Relaxed surfaces of InSc3Ru4 (Im-3m)

Miller indices refer to the conventional cell with roughly a = 6.4 Å. A slab's termination, or an adsorbate's site, needn't be the most stable one. Unless it was free, the lattice is the bulk crystal's, which may come from another functional.

A (110) slab (3 In, 12 Ru and 9 Sc atoms, net moment 2.8 μB), relaxed in r2SCAN with the first 8 atoms held:
24
Lattice="5.5354 0 0 -1.8451 5.2188 0 0 0 26.199" pbc="T T F"
In 0 0 11.97
Ru 2.768 0 11.97
Ru -0.923 2.609 11.97
Sc 1.845 2.609 11.97
Ru 0.923 1.305 14.229
Sc 3.69 1.305 14.229
Sc 0 3.914 14.229
Ru 2.768 3.914 14.229
In 1.845 2.609 7.315
Sc 0 0 7.484
Ru 2.768 0 7.595
Ru -0.923 2.609 7.595
Ru 0.923 1.305 9.657
Sc 3.694 1.302 9.747
Sc -0.004 3.917 9.747
Ru 2.768 3.914 9.657
Sc 0 0 16.391
In 1.845 2.609 16.47
Ru 2.768 0 16.587
Ru -0.923 2.609 16.587
Ru 0.721 1.019 18.652
Ru 2.969 4.199 18.652
Sc 3.457 1.47 18.768
Sc 0.234 3.749 18.768

A (411) slab (7 In, 28 Ru and 21 Sc atoms, net moment 3.1 μB), relaxed in r2SCAN with the first 24 atoms held:
56
Lattice="9.0392 0 0 -4.5196 9.5875 0 0 0 24.6925" pbc="T T F"
Ru 0 0.533 10.463
Ru 4.52 0.533 10.463
Sc -2.26 5.326 10.463
Sc 2.26 5.326 10.463
Ru 2.26 2.663 11.216
Ru 6.779 2.663 11.216
Sc 0 7.457 11.216
In 4.52 7.457 11.216
Sc 2.26 0 11.97
Sc 6.779 0 11.97
Ru 0 4.794 11.97
Ru 4.52 4.794 11.97
Sc 0 2.131 12.723
In 4.52 2.131 12.723
Ru -2.26 6.924 12.723
Ru 2.26 6.924 12.723
Sc 2.26 4.261 13.476
Sc 6.779 4.261 13.476
Ru 0 9.055 13.476
Ru 4.52 9.055 13.476
Ru 2.26 1.598 14.229
Ru 6.779 1.598 14.229
In 0 6.392 14.229
Sc 4.52 6.392 14.229
Ru 0 3.946 7.199
Ru 4.52 4.062 7.187
Sc -2.174 6.296 7.428
Sc 2.174 6.296 7.428
Ru 2.28 3.87 8.15
Ru 6.759 3.87 8.15
In 0 8.529 8.236
Sc 4.52 8.467 8.429
Ru 0 5.822 8.844
Ru 4.52 5.839 8.844
Sc 2.286 1.132 9.005
Sc 6.753 1.132 9.005
Ru -2.259 7.99 9.592
Ru 2.259 7.99 9.592
In 0 3.13 9.77
Sc 4.52 3.171 9.86
Sc -2.289 8.568 14.921
Sc 2.289 8.568 14.921
Ru 0 3.72 15.114
Ru 4.52 3.703 15.096
Sc 4.52 1.02 15.566
In 0 1.041 15.761
Ru -2.258 5.845 15.826
Ru 2.258 5.845 15.826
Sc 2.248 3.202 16.398
Sc 6.791 3.202 16.398
Ru 0 7.923 16.534
Ru 4.52 7.947 16.527
Sc 0 5.531 17.185
In 4.52 5.338 17.315
Ru -2.256 7.625 17.524
Ru 2.256 7.625 17.524

A (100) slab (4 In, 16 Ru and 12 Sc atoms, net moment 2.9 μB), relaxed in r2SCAN with the first 16 atoms held:
32
Lattice="6.3917 0 0 0 6.3917 0 0 0 26.0855" pbc="T T F"
Sc 0 0 10.646
Sc 3.196 0 10.646
Sc 0 3.196 10.646
In 3.196 3.196 10.646
Ru 1.598 1.598 12.244
Ru 4.794 1.598 12.244
Ru 1.598 4.794 12.244
Ru 4.794 4.794 12.244
In 0 0 13.842
Sc 3.196 0 13.842
Sc 0 3.196 13.842
Sc 3.196 3.196 13.842
Ru 1.598 1.598 15.44
Ru 4.794 1.598 15.44
Ru 1.598 4.794 15.44
Ru 4.794 4.794 15.44
In 0 0 7.399
Sc 3.196 0 7.526
Sc 0 3.196 7.526
Sc 3.196 3.196 7.696
Ru 1.59 1.59 8.943
Ru 4.801 1.59 8.943
Ru 1.59 4.801 8.943
Ru 4.801 4.801 8.943
Sc 0 0 16.665
Sc 3.196 0 17.013
Sc 0 3.196 17.013
In 3.196 3.196 17.344
Ru 1.231 1.231 18.61
Ru 5.161 1.231 18.61
Ru 1.231 5.161 18.61
Ru 5.161 5.161 18.61

A (310) slab (6 In, 24 Ru and 18 Sc atoms, net moment 4.2 μB), relaxed in r2SCAN with the first 16 atoms held:
48
Lattice="6.3917 0 0 -3.1958 10.1062 0 0 0 26.0168" pbc="T T F"
Ru 1.598 3.032 11.492
Ru 4.794 3.032 11.492
Sc 0 8.085 11.492
In 3.196 8.085 11.492
Sc 0 1.011 12.503
Sc 3.196 1.011 12.503
Ru -1.598 6.064 12.503
Ru 1.598 6.064 12.503
In 0 4.042 13.514
Sc 3.196 4.042 13.514
Ru -1.598 9.096 13.514
Ru 1.598 9.096 13.514
Ru 1.598 2.021 14.524
Ru 4.794 2.021 14.524
Sc 0 7.074 14.524
Sc 3.196 7.074 14.524
In 0 6.045 7.439
Ru 1.192 1.442 7.549
Ru 5.199 1.442 7.549
Sc 3.196 5.641 7.552
Ru 1.352 3.876 8.411
Ru 5.04 3.876 8.411
Sc 3.196 9.039 8.516
Sc 0 9.141 8.461
Ru -1.627 7.043 9.346
Ru 1.627 7.043 9.346
In 3.196 2.059 9.461
Sc 0 1.983 9.738
Ru -1.581 10.069 10.387
Ru 1.581 10.069 10.387
Sc 3.196 5.027 10.499
Sc 0 5.084 10.519
Sc 3.196 10.076 15.502
In 3.196 0.01 15.553
Ru -1.614 5.103 15.598
Ru 1.614 5.103 15.598
Sc 0 3.116 16.212
Sc 3.196 3.004 16.535
Ru -1.599 8.092 16.72
Ru 1.599 8.092 16.72
Ru 1.311 1.177 17.596
Ru 5.081 1.177 17.596
Sc 0 6.027 17.603
In 3.196 5.901 17.739
Sc 0 9.525 18.359
Ru 1.215 3.564 18.451
Ru 5.176 3.564 18.451
Sc 3.196 8.993 18.485

A (321) slab (6 In, 24 Ru and 18 Sc atoms, net moment 4.7 μB), relaxed in r2SCAN with the first 20 atoms held:
48
Lattice="5.5354 0 0 -1.8451 13.8076 0 0 0 25.1495" pbc="T T F"
Ru 0.923 3.452 10.867
Sc 3.69 3.452 10.867
Sc 0 10.356 10.867
Ru 2.768 10.356 10.867
Sc 1.845 0.986 11.721
Ru 4.613 0.986 11.721
Ru 0.923 7.89 11.721
In 3.69 7.89 11.721
Sc 1.845 5.424 12.575
Ru 4.613 5.424 12.575
Ru 0.923 12.328 12.575
Sc 3.69 12.328 12.575
In 0 2.959 13.429
Ru 2.768 2.959 13.429
Ru -0.923 9.863 13.429
Sc 1.845 9.863 13.429
Ru 0.923 0.493 14.283
Sc 3.69 0.493 14.283
Sc 0 7.397 14.283
Ru 2.768 7.397 14.283
Sc 3.939 6.187 7.654
Ru 0.332 13.209 7.84
In 1.657 3.973 8.224
Sc 3.611 10.935 8.341
Ru 4.419 3.921 8.412
Ru 0.734 10.868 8.41
Sc -0.017 1.463 9.112
Ru 2.692 1.473 9.07
Ru -0.85 8.485 9.073
Sc 1.901 8.339 9.229
Ru 2.808 5.902 9.964
Ru -0.846 12.824 9.954
In 1.956 12.844 10.047
Sc 0.039 5.907 10.115
Sc 3.638 4.954 15.063
In -0.092 11.823 15.091
Ru 0.882 4.938 15.183
Ru 2.685 11.821 15.213
Sc 1.851 2.519 15.987
Ru 0.906 9.294 16.024
Sc 3.719 9.401 15.987
Ru 4.653 2.505 16.094
Ru 2.943 0.074 16.714
Ru -0.755 6.808 16.742
Sc -1.712 13.766 16.774
In 1.999 6.878 16.937
Ru -0.19 4.506 17.32
Sc 1.407 11.377 17.438
